Relaxed point defects in MgS (Fm-3m)

Each is one defect in a periodic cell, named by the atoms that it adds and removes. Nearby atoms may have rearranged, and its site needn't be the most stable one. Unless it was free, the lattice is the bulk crystal's, which may come from another functional.

Y in place of one Mg atom (Mg26S27Y, charge +1), relaxed in r2SCAN:
54
Lattice="-7.8046 0 7.8046 0 7.8046 7.8046 -7.8046 7.8046 0" pbc="T T T"
Mg -2.639 0 2.637
Mg -5.199 2.603 2.598
S -2.597 2.599 2.593
S -5.207 5.209 2.59
Mg -2.602 5.201 2.599
S -7.809 7.805 2.667
Mg -7.801 2.641 5.158
S -5.204 2.599 5.201
Mg -2.601 2.603 5.197
S -7.802 5.207 5.204
Mg -5.198 5.201 5.195
S -2.593 5.209 5.204
S -10.398 7.804 5.206
Mg -7.804 7.805 5.23
S -5.205 7.804 5.202
S -7.801 10.401 5.205
Mg -10.445 2.642 7.802
Mg -5.161 2.642 7.798
S -7.801 2.671 7.801
S -10.397 5.21 7.801
Mg -7.802 5.235 7.8
S -5.207 5.209 7.799
Mg -2.64 5.163 7.802
S -12.936 7.806 7.793
Mg -10.373 7.805 7.799
S -7.803 7.805 7.801
Mg -5.233 7.804 7.8
S -2.668 7.803 7.806
S -10.398 10.399 7.801
Mg -7.803 10.374 7.8
S -5.208 10.399 7.799
S -7.804 12.937 7.798
Mg -7.804 2.642 10.442
S -7.804 5.209 10.395
Mg -12.964 7.804 10.442
S -10.398 7.804 10.396
Mg -7.801 7.804 10.37
S -5.208 7.805 10.394
S -13.011 10.399 10.394
Mg -10.406 10.408 10.404
S -7.803 10.4 10.396
Mg -13.004 13.006 10.403
S -10.401 13.01 10.398
Mg -7.804 12.967 10.442
S -7.796 7.804 12.932
Mg -7.801 5.164 12.963
Mg -10.445 7.804 12.962
Mg -5.162 7.804 12.963
Mg -13.002 10.408 13
S -10.396 10.399 13.01
S -13.008 13.01 13.006
Mg -10.406 13.005 13.001
Y -7.803 7.804 15.604
Mg -12.965 12.967 15.602

Y in place of one Mg atom (Mg26S27Y, charge -1), relaxed in r2SCAN:
54
Lattice="-7.8046 0 7.8046 0 7.8046 7.8046 -7.8046 7.8046 0" pbc="T T T"
Mg -2.622 2.624 0.028
Mg -5.188 2.61 2.615
S -2.594 2.642 2.611
Mg -7.815 5.199 2.639
S -5.217 5.225 2.587
Mg -2.605 5.226 2.621
Mg -7.812 10.427 2.638
Mg -10.442 7.813 2.651
S -7.882 7.815 2.712
Mg -7.778 2.625 5.183
S -5.193 2.642 5.21
Mg -2.599 2.609 5.207
Mg -10.404 5.213 5.207
S -7.799 5.212 5.219
Mg -5.183 5.226 5.2
S -2.572 5.221 5.232
Mg -12.956 7.813 5.171
S -10.393 7.814 5.214
Mg -7.804 7.814 5.216
S -5.186 7.814 5.201
S -7.798 10.416 5.219
S -12.901 7.817 7.732
S -7.793 2.692 7.814
Mg -12.97 5.199 7.794
S -10.388 5.212 7.811
Mg -7.797 5.236 7.813
S -5.205 5.211 7.815
Y -15.6 7.816 7.812
Mg -10.395 7.814 7.806
S -7.796 7.814 7.813
Mg -5.196 7.813 7.82
Mg -12.969 10.428 7.796
S -10.388 10.414 7.812
Mg -7.796 10.392 7.813
S -5.204 10.415 7.815
S -7.799 12.936 7.813
Mg -10.428 13.003 7.831
S -2.69 7.811 7.896
S -7.794 5.211 10.407
Mg -13.042 7.817 10.372
S -10.405 7.814 10.426
Mg -7.789 7.813 10.411
S -5.199 7.813 10.413
S -13.02 10.406 10.395
Mg -10.408 10.401 10.427
S -7.794 10.416 10.407
Mg -12.992 13.018 10.42
S -10.399 12.985 10.417
S -7.71 7.813 12.915
Mg -12.987 10.402 13.006
S -10.375 10.403 13.04
Mg -15.584 13.005 12.99
S -12.998 12.985 13.015
Mg -10.354 7.811 13.059

Y in place of one Mg atom (Mg26S27Y, atomic moments summing to 0.5 μB), relaxed in r2SCAN:
54
Lattice="-7.8046 0 7.8046 0 7.8046 7.8046 -7.8046 7.8046 0" pbc="T T T"
S -2.601 2.616 2.595
S -5.212 5.209 2.577
Mg -7.81 10.415 2.621
S -7.849 7.798 2.696
S -5.195 2.616 5.19
Mg -2.598 2.593 5.191
S -7.8 5.194 5.199
Mg -5.192 5.207 5.186
S -2.585 5.206 5.206
S -10.402 7.798 5.194
Mg -7.807 7.799 5.206
S -5.194 7.798 5.188
S -7.8 10.401 5.199
S -12.901 7.799 7.747
S -7.799 2.674 7.795
S -10.396 5.195 7.794
Mg -7.8 5.219 7.795
S -5.204 5.195 7.795
Mg -2.627 5.179 7.805
Mg -10.391 7.799 7.789
S -7.801 7.798 7.796
Mg -5.211 7.798 7.802
S -2.7 7.796 7.844
Mg -12.974 10.415 7.785
S -10.395 10.4 7.794
Mg -7.801 10.377 7.795
S -5.206 10.4 7.795
Mg -2.628 10.416 7.806
S -7.801 12.919 7.795
Mg -10.408 5.206 10.402
S -7.8 5.195 10.391
Mg -13.022 7.801 10.378
S -10.407 7.798 10.403
Mg -7.794 7.798 10.385
S -5.199 7.798 10.396
Mg -2.625 7.798 10.424
S -13.015 10.39 10.383
Mg -10.407 10.39 10.402
S -7.8 10.4 10.39
Mg -5.197 10.399 10.398
Mg -13.001 13.002 10.398
S -10.405 12.98 10.4
Mg -7.811 12.983 10.427
S -7.752 7.798 12.895
Mg -7.791 5.18 12.969
Mg -10.383 7.795 13.018
Mg -5.172 7.798 12.971
Mg -12.997 10.39 12.991
S -10.388 10.388 13.012
Mg -7.789 10.416 12.967
S -13 12.98 12.995
Mg -10.404 13.001 12.996
Y -7.8 7.799 15.599
Mg -12.973 12.983 15.588
